Relaxed structures from a DFT study of an N dangling bond (backed by two Si) near the interface of nitrided SiO2 on Si(001)

They can include metastable forms and reference structures, such as a clean host or a free molecule. Learned potentials proposed many of the starting structures, and made any amorphous part.

A reaction's end (H7N9O79Si169), relaxed in r2SCAN:
264
Lattice="12.1738 0 0 0 12.1738 0 0.1774 0.0424 29.7856" pbc="T T T"
O 0.744 5.766 0.13
O 4.862 9.845 0.163
O 7.22 2.572 0.318
Si 10.696 11.721 0.328
Si 1.613 0.286 0.363
Si 8.767 3.042 0.559
O 1.292 3.407 0.636
Si 4.029 5.389 0.559
Si 10.77 7.878 0.595
Si 6.36 10.365 0.604
Si 5.779 1.903 0.669
Si 8.49 6.99 0.724
Si 3.415 9.276 0.717
Si 0.074 6.337 1.558
Si 9.796 1.255 1.734
Si 1.414 2.207 1.743
Si 10.941 9.874 1.806
Si 4.856 3.663 1.897
Si 8.611 4.96 1.884
Si 3.75 7.293 1.881
Si 7.348 8.641 1.895
Si 6.103 0.03 2.006
Si 2.418 10.934 1.962
Si 11.646 1.84 3.1
Si 10.559 5.438 3.09
Si 1.834 6.755 3.126
Si 8.028 0.614 3.216
Si 3.08 2.969 3.247
Si 6.737 4.321 3.196
Si 5.557 7.919 3.24
Si 9.163 9.283 3.241
Si 0.594 10.301 3.242
Si 4.238 11.637 3.3
Si 9.855 7.326 4.443
Si 0.036 0.024 4.529
Si 7.378 2.473 4.532
Si 11.055 3.647 4.521
Si 2.429 4.881 4.484
Si 6.147 6.105 4.598
Si 1.248 8.506 4.587
Si 4.897 9.758 4.57
Si 3.7 1.245 4.686
Si 8.578 11.025 4.658
Si 5.573 1.859 5.948
Si 9.207 3.078 5.889
Si 0.661 4.276 5.912
Si 4.269 5.487 5.88
Si 8.025 6.721 5.867
Si 11.598 7.917 5.919
Si 3.085 9.132 5.927
Si 6.722 10.378 5.939
Si 1.837 0.62 5.953
Si 10.429 11.611 5.958
Si 6.14 0.022 7.306
Si 9.803 1.266 7.285
Si 1.26 2.468 7.292
Si 4.916 3.689 7.275
Si 8.6 4.907 7.261
Si 0.045 6.1 7.277
Si 3.69 7.3 7.276
Si 7.373 8.532 7.254
Si 11.018 9.752 7.286
Si 2.471 10.956 7.286
Si 7.983 0.627 8.636
Si 3.093 3.069 8.644
Si 6.751 4.313 8.62
Si 10.407 5.514 8.647
Si 1.869 6.706 8.648
Si 5.536 7.913 8.617
Si 9.181 9.149 8.636
Si 4.299 11.579 8.64
Si 11.617 1.868 8.655
Si 0.668 10.337 8.657
Si 3.683 1.232 9.988
Si 7.367 2.468 9.96
Si 11.028 3.703 10.004
Si 2.505 4.901 10.024
Si 6.15 6.122 10.02
Si 9.787 7.334 10.019
Si 1.26 8.514 10.035
Si 4.901 9.734 9.985
Si 8.576 10.969 9.997
Si 0.059 12.186 9.978
Si 5.528 1.854 11.295
Si 9.191 3.094 11.32
Si 6.73 10.345 11.33
Si 10.422 11.569 11.334
Si 1.869 0.604 11.362
Si 0.681 4.286 11.379
Si 4.326 5.542 11.402
Si 7.971 6.721 11.397
Si 11.599 7.931 11.404
Si 3.085 9.127 11.39
Si 9.838 1.26 12.62
Si 6.081 12.184 12.631
Si 1.309 2.443 12.712
Si 4.985 3.676 12.676
Si 8.587 4.872 12.743
Si 7.34 8.553 12.744
Si 2.423 10.941 12.746
Si 12.218 6.093 12.753
Si 3.71 7.359 12.825
Si 10.996 9.778 12.76
Si 7.959 0.661 13.85
Si 11.647 1.816 14.04
Si 3.188 3.055 14.014
Si 4.269 11.559 14.037
Si 6.77 4.251 14.109
Si 10.416 5.418 14.123
Si 1.828 6.734 14.144
Si 9.158 9.183 14.098
Si 5.566 7.979 14.196
Si 0.612 10.357 14.193
Si 8.526 11.134 15.305
Si 3.755 1.229 15.38
Si 7.408 2.36 15.357
Si 2.525 4.841 15.364
Si 9.789 7.289 15.373
Si 12.186 0.052 15.53
Si 11.043 3.569 15.49
Si 6.163 6.047 15.494
Si 1.181 8.524 15.595
Si 4.958 9.884 15.551
Si 5.754 1.285 16.624
Si 1.865 0.919 16.739
Si 9.364 2.413 16.671
Si 0.881 3.87 16.706
Si 4.17 5.819 16.726
Si 7.931 6.971 16.721
Si 6.617 11.226 16.695
Si 10.112 12.178 16.693
Si 3.186 8.891 16.804
Si 11.379 8.071 16.883
H 10.792 9.438 16.941
O 3.708 7.357 17.029
O 7.253 8.489 17.011
O 1.391 2.407 17.281
H 5.581 1.847 17.99
O 0.731 4.896 17.962
O 2.331 12.153 18.006
O 9.016 3.216 18.105
O 4.232 5.164 18.224
N 9.959 11.341 18.243
N 3.008 9.488 18.447
O 0.415 10.48 18.379
N 7.181 10.801 18.358
Si 7.042 9.097 18.517
Si 1.955 10.796 18.818
Si 8.412 6.683 19.017
O 5.568 8.718 19.025
Si 8.472 11.662 19.099
Si 11.195 7.465 19.238
Si 11.198 10.58 19.207
O 8.192 1.091 19.29
O 8.137 8.277 19.411
Si 8.378 2.694 19.506
Si 0.843 5.222 19.541
O 7.146 5.838 19.547
Si 4.072 8.736 19.609
Si 3.81 5.589 19.739
N 9.952 6.202 19.667
O 0.43 6.79 19.732
O 6.903 3.284 19.887
O 3.707 7.192 19.951
N 10.971 9.018 20.049
O 2.343 4.975 20.084
O 11.883 4.335 20.284
O 1.962 11.03 20.416
O 11.336 11.704 20.391
Si 6.547 4.729 20.548
O 8.759 11.144 20.614
Si 10.366 4.793 20.692
O 4.949 4.924 20.684
N 9.393 3.295 20.791
O 4.051 9.624 20.971
Si 10.085 11.67 21.425
Si 2.918 10.576 21.639
Si 10.741 9.012 21.787
O 7.343 4.987 21.941
O 9.818 0.893 22.094
O 10.491 5.339 22.235
O 9.434 8.181 22.246
Si 9.305 2.399 22.306
O 3.475 11.944 22.291
O 10.487 10.493 22.429
O 12.046 8.47 22.584
O 2.171 9.708 22.765
O 7.84 2.243 23.026
O 5.844 0.506 23.076
O 10.378 3.007 23.335
Si 7.051 5.644 23.389
Si 10.996 4.484 23.521
O 5.452 5.529 23.47
O 7.435 7.212 23.539
Si 4.306 0.314 23.551
O 0.43 4.426 23.592
Si 0.95 9.106 23.615
Si 8.744 8.162 23.723
Si 6.985 1.229 23.978
O 2.894 5.247 23.998
O 3.846 1.764 24.149
O 8.39 9.647 24.299
O 7.796 4.783 24.543
O 7.925 0.076 24.56
Si 4.369 5.431 24.632
O 1.429 7.911 24.591
O 0.371 10.275 24.559
Si 1.571 4.639 24.706
H 9.659 7.528 24.666
O 4.155 11.388 24.732
O 10.386 5.041 24.904
Si 8.734 10.994 25.148
O 10.29 11.445 25.084
O 6.181 1.954 25.227
Si 4.622 2.451 25.428
O 1.883 3.295 25.543
O 4.653 4.075 25.475
O 4.516 6.783 25.507
Si 8.991 4.647 25.637
Si 11.667 10.919 25.736
O 1.08 5.648 25.846
O 5.362 9.384 25.887
Si 0.891 7.222 25.953
Si 4.356 10.645 26.137
O 9.069 3.148 26.245
O 11.495 7.447 26.224
Si 5.267 7.858 26.462
O 0.356 12.062 26.48
O 2.975 9.992 26.705
O 8.357 10.765 26.702
O 8.754 5.672 26.841
O 6.746 7.351 26.79
N 3.772 2.043 26.894
O 11.27 9.887 26.908
Si 2.29 2.935 27.072
O 1.7 7.763 27.229
O 4.848 11.742 27.242
O 9.214 8.214 27.264
Si 10.814 8.41 27.323
H 6.275 4.084 27.397
O 10.796 1.492 27.479
Si 8.156 7.013 27.482
Si 9.393 2.27 27.577
O 1.152 2.026 27.733
Si 2.866 8.73 27.728
Si 12.243 0.847 27.757
N 8.228 1.053 27.836
H 7.263 1.353 27.759
O 4.3 7.955 27.763
Si 4.207 0.84 28.043
H 6.68 4.009 28.015
O 2.342 4.248 28.046
Si 8.436 11.555 28.114
O 9.525 3.314 28.83
O 11.351 8.091 28.8
O 9.856 11.334 28.892
O 2.941 0.407 28.961
O 5.342 1.464 29.013
O 7.288 10.861 29.022
O 7.936 6.782 29.053
H 5.111 5.66 29.191
O 2.557 9.183 29.235
N 0.21 0.105 29.339
Si 2.092 4.7 29.602

A reaction's end (H7N9O79Si169), relaxed in HSE06:
264
Lattice="12.1738 0 0 0 12.1738 0 0.1774 0.0424 29.7856" pbc="T T T"
O 0.734 5.749 0.165
O 4.876 9.831 0.19
Si 10.7 11.731 0.343
Si 1.612 0.293 0.378
O 7.218 2.572 0.351
Si 8.764 3.04 0.584
Si 4.014 5.382 0.593
Si 10.77 7.88 0.622
Si 6.368 10.363 0.626
Si 5.778 1.904 0.689
O 1.288 3.396 0.667
Si 8.499 6.986 0.749
Si 3.425 9.27 0.732
Si 0.07 6.334 1.584
Si 9.796 1.255 1.757
Si 1.411 2.199 1.773
Si 10.941 9.881 1.821
Si 4.855 3.659 1.923
Si 8.611 4.957 1.91
Si 3.747 7.291 1.907
Si 7.35 8.637 1.914
Si 6.1 0.028 2.024
Si 2.42 10.93 1.968
Si 11.644 1.837 3.123
Si 10.559 5.437 3.109
Si 1.832 6.755 3.148
Si 8.027 0.611 3.232
Si 6.737 4.319 3.216
Si 3.081 2.964 3.27
Si 5.559 7.915 3.257
Si 9.165 9.283 3.255
Si 0.597 10.301 3.254
Si 4.234 11.635 3.313
Si 0.037 0.02 4.543
Si 7.379 2.47 4.546
Si 11.057 3.646 4.539
Si 2.43 4.88 4.5
Si 9.855 7.326 4.455
Si 6.147 6.103 4.614
Si 1.247 8.508 4.602
Si 4.897 9.756 4.58
Si 3.7 1.239 4.704
Si 8.577 11.022 4.673
Si 9.207 3.076 5.901
Si 0.663 4.274 5.925
Si 4.269 5.485 5.892
Si 8.027 6.72 5.877
Si 11.597 7.917 5.93
Si 3.086 9.13 5.937
Si 6.721 10.376 5.949
Si 1.836 0.616 5.966
Si 5.575 1.855 5.959
Si 10.43 11.607 5.969
Si 6.141 0.019 7.315
Si 9.806 1.264 7.292
Si 1.262 2.465 7.302
Si 4.916 3.687 7.283
Si 8.601 4.906 7.269
Si 0.046 6.099 7.285
Si 3.691 7.298 7.284
Si 7.374 8.53 7.261
Si 11.018 9.749 7.296
Si 2.473 10.952 7.295
Si 7.985 0.625 8.641
Si 6.752 4.311 8.625
Si 5.538 7.91 8.621
Si 9.181 9.146 8.641
Si 4.301 11.576 8.646
Si 11.618 1.865 8.661
Si 3.094 3.066 8.651
Si 10.408 5.511 8.652
Si 1.87 6.703 8.653
Si 0.67 10.332 8.662
Si 3.686 1.228 9.99
Si 7.369 2.466 9.962
Si 11.031 3.701 10.007
Si 2.507 4.898 10.027
Si 6.15 6.119 10.022
Si 9.787 7.331 10.02
Si 1.261 8.509 10.037
Si 4.902 9.731 9.987
Si 8.578 10.966 9.999
Si 0.063 12.183 9.979
Si 5.531 1.85 11.294
Si 9.193 3.093 11.319
Si 6.732 10.342 11.328
Si 10.425 11.564 11.33
Si 1.872 0.6 11.361
Si 0.682 4.284 11.38
Si 4.327 5.539 11.403
Si 7.973 6.717 11.396
Si 11.6 7.927 11.402
Si 3.087 9.122 11.389
Si 9.841 1.256 12.611
Si 6.083 12.18 12.628
Si 1.313 2.44 12.707
Si 4.989 3.672 12.673
Si 8.589 4.87 12.741
Si 7.341 8.551 12.739
Si 2.425 10.936 12.741
Si 12.217 6.091 12.752
Si 3.711 7.355 12.823
Si 10.999 9.773 12.754
Si 7.964 0.657 13.84
Si 11.649 1.811 14.028
Si 3.192 3.05 14.008
Si 4.272 11.552 14.029
Si 6.773 4.247 14.105
Si 10.416 5.416 14.122
Si 1.827 6.732 14.139
Si 9.162 9.179 14.088
Si 5.569 7.976 14.188
Si 0.614 10.351 14.184
Si 7.413 2.352 15.345
Si 8.535 11.129 15.29
Si 3.758 1.221 15.369
Si 2.524 4.837 15.352
Si 9.788 7.291 15.37
Si 12.19 0.049 15.514
Si 11.044 3.559 15.476
Si 6.166 6.047 15.484
Si 4.964 9.878 15.541
Si 1.182 8.522 15.59
Si 5.761 1.269 16.603
Si 1.866 0.912 16.726
Si 9.367 2.402 16.658
Si 0.882 3.859 16.691
Si 4.17 5.821 16.708
Si 7.928 6.974 16.717
Si 6.628 11.215 16.675
Si 10.119 12.174 16.677
Si 3.19 8.891 16.797
Si 11.376 8.083 16.875
H 10.794 9.454 16.924
O 3.71 7.358 17.005
O 7.238 8.483 17.008
O 1.392 2.398 17.26
O 0.727 4.881 17.947
H 5.586 1.829 17.969
O 2.327 12.145 17.99
O 9.025 3.204 18.091
O 4.231 5.167 18.204
N 9.971 11.345 18.227
N 7.196 10.801 18.335
N 3.013 9.487 18.439
O 0.422 10.465 18.381
Si 7.042 9.1 18.51
Si 1.96 10.794 18.812
Si 8.413 6.683 19.011
O 5.571 8.746 19.035
Si 8.482 11.666 19.077
Si 11.19 7.466 19.228
Si 11.2 10.574 19.196
O 8.2 1.092 19.271
O 8.133 8.274 19.399
Si 8.385 2.693 19.492
Si 0.842 5.221 19.52
O 7.159 5.83 19.545
Si 4.072 8.738 19.606
Si 3.813 5.589 19.718
N 9.954 6.204 19.659
O 0.427 6.787 19.701
O 6.911 3.282 19.873
O 3.72 7.19 19.931
N 10.964 9.016 20.042
O 2.343 4.984 20.06
O 11.884 4.339 20.268
O 1.978 11.04 20.407
O 11.344 11.698 20.375
Si 6.55 4.723 20.538
O 8.767 11.15 20.59
Si 10.371 4.794 20.684
O 4.952 4.918 20.658
N 9.392 3.301 20.781
O 4.034 9.608 20.977
Si 10.09 11.676 21.402
Si 2.913 10.573 21.639
Si 10.731 9.022 21.779
O 7.327 4.979 21.939
O 9.828 0.901 22.061
O 10.505 5.328 22.227
O 9.426 8.199 22.248
Si 9.309 2.398 22.293
O 3.478 11.929 22.303
O 10.478 10.503 22.412
O 12.032 8.486 22.582
O 2.149 9.717 22.762
O 7.85 2.225 23.022
O 5.839 0.507 23.076
O 10.383 3.001 23.321
Si 7.045 5.643 23.384
Si 10.995 4.476 23.519
O 5.448 5.539 23.468
O 7.441 7.206 23.532
Si 4.308 0.303 23.561
O 0.428 4.423 23.615
Si 0.931 9.121 23.616
Si 8.738 8.168 23.724
Si 6.983 1.224 23.975
O 2.893 5.261 24.012
O 3.839 1.747 24.163
O 8.375 9.644 24.315
O 7.787 4.782 24.539
O 7.91 0.069 24.567
Si 4.373 5.433 24.634
O 1.396 7.926 24.596
O 0.358 10.289 24.561
Si 1.573 4.649 24.72
H 9.66 7.538 24.662
O 4.173 11.38 24.744
O 10.368 5.031 24.894
O 10.273 11.433 25.095
O 6.176 1.954 25.217
Si 8.717 10.991 25.163
Si 4.619 2.449 25.429
O 4.655 4.069 25.461
O 4.539 6.776 25.517
O 1.895 3.314 25.561
Si 8.978 4.648 25.637
Si 11.651 10.916 25.745
O 1.086 5.663 25.855
O 5.359 9.384 25.914
Si 0.88 7.234 25.963
Si 4.358 10.649 26.155
O 9.061 3.162 26.27
O 11.487 7.433 26.253
Si 5.265 7.857 26.481
O 0.327 12.058 26.498
O 2.981 10 26.724
O 8.348 10.78 26.72
O 8.736 5.681 26.831
O 6.739 7.364 26.837
N 3.78 2.056 26.906
O 11.265 9.873 26.909
Si 2.294 2.94 27.087
O 1.688 7.788 27.231
O 9.21 8.211 27.28
Si 10.809 8.405 27.343
O 4.836 11.753 27.256
H 6.195 4.139 27.44
O 10.801 1.519 27.499
Si 8.156 7.012 27.502
Si 9.393 2.283 27.599
O 1.159 2.017 27.725
Si 2.863 8.735 27.738
Si 12.237 0.853 27.77
H 7.271 1.36 27.779
O 4.283 7.943 27.767
N 8.234 1.062 27.858
H 6.622 4.074 28.045
Si 4.205 0.854 28.058
O 2.335 4.237 28.08
Si 8.441 11.564 28.134
O 11.335 8.098 28.824
O 9.52 3.317 28.858
O 9.863 11.35 28.906
O 2.943 0.432 28.984
O 5.338 1.473 29.033
O 7.967 6.767 29.073
O 7.306 10.87 29.055
H 5.091 5.657 29.224
O 2.571 9.178 29.249
N 0.21 0.12 29.355
Si 2.081 4.689 29.634

A reaction's end (H7N9O79Si169), relaxed in HSE06:
264
Lattice="12.1738 0 0 0 12.1738 0 0.1774 0.0424 29.7856" pbc="T T T"
O 0.734 5.748 0.165
O 4.876 9.83 0.189
Si 10.7 11.73 0.343
Si 1.612 0.291 0.378
O 7.219 2.571 0.351
Si 8.765 3.039 0.583
Si 4.015 5.381 0.593
Si 10.77 7.879 0.622
Si 6.368 10.362 0.626
Si 5.778 1.903 0.688
O 1.288 3.395 0.666
Si 8.499 6.985 0.749
Si 3.426 9.269 0.732
Si 0.07 6.333 1.584
Si 9.797 1.254 1.757
Si 1.411 2.198 1.773
Si 10.941 9.88 1.821
Si 4.856 3.658 1.922
Si 8.612 4.956 1.91
Si 3.748 7.289 1.906
Si 7.351 8.636 1.914
Si 6.101 0.027 2.024
Si 2.42 10.929 1.968
Si 11.644 1.837 3.123
Si 10.559 5.436 3.109
Si 1.832 6.755 3.147
Si 8.027 0.61 3.232
Si 6.737 4.318 3.216
Si 3.081 2.963 3.269
Si 5.559 7.914 3.257
Si 9.165 9.282 3.255
Si 0.597 10.3 3.254
Si 4.234 11.634 3.313
Si 0.037 0.019 4.543
Si 7.379 2.469 4.546
Si 11.057 3.645 4.539
Si 2.43 4.879 4.499
Si 9.855 7.325 4.455
Si 6.148 6.102 4.614
Si 1.247 8.507 4.602
Si 4.897 9.755 4.58
Si 3.7 1.238 4.703
Si 8.578 11.021 4.673
Si 9.207 3.075 5.901
Si 0.663 4.273 5.925
Si 4.269 5.484 5.892
Si 8.027 6.719 5.877
Si 11.598 7.916 5.93
Si 3.086 9.129 5.937
Si 6.721 10.375 5.949
Si 1.836 0.615 5.966
Si 5.575 1.855 5.959
Si 10.43 11.607 5.969
Si 6.141 0.018 7.315
Si 9.806 1.264 7.292
Si 1.262 2.464 7.302
Si 4.916 3.686 7.283
Si 8.601 4.905 7.269
Si 0.046 6.098 7.285
Si 3.691 7.297 7.284
Si 7.374 8.529 7.261
Si 11.018 9.748 7.296
Si 2.473 10.951 7.295
Si 7.985 0.624 8.641
Si 6.752 4.31 8.625
Si 5.538 7.91 8.621
Si 9.181 9.146 8.641
Si 4.301 11.575 8.646
Si 11.618 1.865 8.662
Si 3.094 3.066 8.651
Si 10.408 5.511 8.652
Si 1.87 6.702 8.654
Si 0.67 10.332 8.662
Si 3.686 1.228 9.99
Si 7.369 2.465 9.962
Si 11.031 3.701 10.007
Si 2.507 4.897 10.027
Si 6.15 6.118 10.022
Si 9.787 7.33 10.021
Si 1.261 8.509 10.037
Si 4.902 9.73 9.987
Si 8.578 10.965 9.999
Si 0.063 12.182 9.98
Si 5.531 1.85 11.295
Si 9.193 3.092 11.319
Si 6.732 10.341 11.328
Si 10.425 11.564 11.33
Si 1.872 0.6 11.361
Si 0.682 4.283 11.38
Si 4.327 5.538 11.403
Si 7.972 6.716 11.396
Si 11.6 7.926 11.403
Si 3.087 9.121 11.389
Si 9.841 1.256 12.611
Si 6.083 12.179 12.628
Si 1.313 2.439 12.707
Si 4.989 3.672 12.673
Si 8.589 4.869 12.741
Si 7.341 8.55 12.739
Si 2.425 10.935 12.742
Si 12.217 6.09 12.752
Si 3.711 7.354 12.823
Si 10.999 9.773 12.754
Si 7.964 0.656 13.841
Si 11.649 1.81 14.028
Si 3.192 3.049 14.008
Si 4.272 11.552 14.029
Si 6.773 4.246 14.105
Si 10.416 5.415 14.122
Si 1.827 6.732 14.139
Si 9.162 9.178 14.088
Si 5.569 7.975 14.189
Si 0.614 10.35 14.185
Si 7.413 2.351 15.346
Si 8.534 11.129 15.29
Si 3.758 1.22 15.369
Si 2.524 4.837 15.353
Si 9.788 7.29 15.37
Si 12.19 0.048 15.514
Si 11.044 3.559 15.477
Si 6.166 6.046 15.485
Si 4.963 9.878 15.542
Si 1.182 8.522 15.591
Si 5.761 1.269 16.603
Si 1.866 0.911 16.727
Si 9.367 2.401 16.658
Si 0.882 3.859 16.691
Si 4.17 5.82 16.709
Si 7.928 6.974 16.717
Si 6.628 11.214 16.675
Si 10.119 12.174 16.677
Si 3.19 8.89 16.798
Si 11.376 8.082 16.875
H 10.794 9.454 16.925
O 3.71 7.357 17.006
O 7.238 8.482 17.009
O 1.392 2.398 17.261
O 0.728 4.881 17.948
H 5.586 1.828 17.97
O 2.327 12.144 17.991
O 9.025 3.203 18.091
O 4.231 5.167 18.205
N 9.97 11.345 18.228
N 7.196 10.8 18.335
N 3.013 9.486 18.44
O 0.422 10.465 18.381
Si 7.042 9.099 18.511
Si 1.959 10.794 18.813
Si 8.413 6.682 19.011
O 5.571 8.745 19.035
Si 8.481 11.665 19.077
Si 11.19 7.465 19.228
Si 11.2 10.573 19.196
O 8.2 1.091 19.272
O 8.132 8.273 19.4
Si 8.384 2.692 19.492
Si 0.842 5.22 19.52
O 7.159 5.829 19.545
Si 4.072 8.737 19.607
Si 3.813 5.588 19.719
N 9.954 6.203 19.659
O 0.426 6.786 19.702
O 6.911 3.281 19.874
O 3.72 7.19 19.932
N 10.964 9.015 20.042
O 2.343 4.983 20.061
O 11.884 4.338 20.268
O 1.978 11.04 20.407
O 11.344 11.697 20.376
Si 6.55 4.722 20.538
O 8.767 11.15 20.591
Si 10.371 4.793 20.684
O 4.952 4.918 20.659
N 9.392 3.3 20.781
O 4.035 9.607 20.978
Si 10.09 11.675 21.402
Si 2.913 10.573 21.64
Si 10.731 9.021 21.779
O 7.327 4.978 21.94
O 9.828 0.9 22.061
O 10.505 5.327 22.227
O 9.426 8.198 22.249
Si 9.309 2.397 22.294
O 3.479 11.929 22.304
O 10.478 10.502 22.413
O 12.033 8.486 22.581
O 2.15 9.716 22.762
O 7.851 2.225 23.022
O 5.839 0.507 23.075
O 10.383 3 23.321
Si 7.045 5.643 23.385
Si 10.996 4.475 23.519
O 5.448 5.537 23.468
O 7.44 7.205 23.532
Si 4.308 0.303 23.561
O 0.428 4.423 23.615
Si 0.931 9.12 23.616
Si 8.738 8.168 23.724
Si 6.983 1.224 23.975
O 2.893 5.26 24.012
O 3.84 1.746 24.163
O 8.374 9.644 24.315
O 7.787 4.781 24.54
O 7.91 0.068 24.567
Si 4.373 5.432 24.635
O 1.396 7.925 24.596
O 0.358 10.289 24.561
Si 1.573 4.649 24.72
H 9.659 7.538 24.663
O 4.174 11.378 24.743
O 10.369 5.03 24.894
O 10.273 11.432 25.094
O 6.176 1.953 25.217
Si 8.717 10.991 25.162
Si 4.619 2.448 25.429
O 4.655 4.069 25.462
O 4.539 6.776 25.516
O 1.895 3.313 25.561
Si 8.978 4.647 25.637
Si 11.651 10.915 25.745
O 1.087 5.663 25.855
O 5.36 9.383 25.915
Si 0.879 7.233 25.963
Si 4.359 10.648 26.155
O 9.063 3.16 26.269
O 11.486 7.431 26.253
Si 5.265 7.855 26.481
O 0.327 12.057 26.498
O 2.982 9.999 26.723
O 8.349 10.779 26.72
O 8.738 5.68 26.831
O 6.739 7.362 26.837
N 3.78 2.055 26.906
O 11.265 9.872 26.908
Si 2.294 2.939 27.086
O 1.687 7.788 27.231
O 9.211 8.21 27.28
Si 10.809 8.404 27.343
O 4.836 11.752 27.256
H 6.21 4.131 27.44
O 10.8 1.516 27.499
Si 8.156 7.011 27.502
Si 9.393 2.282 27.598
O 1.158 2.016 27.724
Si 2.864 8.734 27.738
Si 12.237 0.852 27.77
H 7.27 1.359 27.779
O 4.283 7.941 27.767
N 8.233 1.061 27.856
H 6.636 4.073 28.047
Si 4.206 0.853 28.058
O 2.334 4.236 28.08
Si 8.441 11.563 28.134
O 11.335 8.098 28.824
O 9.52 3.316 28.857
O 9.863 11.349 28.906
O 2.943 0.431 28.984
O 5.34 1.471 29.032
O 7.966 6.766 29.073
O 7.305 10.869 29.054
H 5.091 5.655 29.223
O 2.572 9.178 29.248
N 0.21 0.119 29.354
Si 2.082 4.687 29.634
